Relaxed crystal structures

CsCuMgS2 (Cmme), relaxed in r2SCAN:
{"group": "Cmme", "cell": {"a": 6.287, "b": 14.25, "c": 5.812}, "sites": [["Cs", "4g", 0, 0.25, 0.2318], ["Cu", "4c", 0, 0, 0], ["Mg", "4b", 0.25, 0, 0.5], ["S", "8m", 0, 0.0989, 0.7207]]}

AgMg2GaS4 (I-42m), relaxed in r2SCAN:
{"group": "I-42m", "cell": {"a": 5.737, "c": 10.749}, "sites": [["Ag", "2a", 0, 0, 0], ["Mg", "4d", 0, 0.5, 0.25], ["Ga", "2b", 0, 0, 0.5], ["S", "8i", 0.2285, 0.2285, 0.3763]]}

AgMg2GaS4 (Pmn21), relaxed in r2SCAN:
{"group": "Pmn2_1", "cell": {"a": 8.086, "b": 6.766, "c": 6.488}, "sites": [["Mg", "4b", 0.2483, 0.174, 0], ["Ag", "2a", 0, 0.336, 0.5012], ["Ga", "2a", 0, 0.6775, 0.9995], ["S", "2a", 0, 0.3555, 0.8956], ["S", "2a", 0, 0.6897, 0.3512], ["S", "4b", 0.231, 0.8314, 0.8777]]}
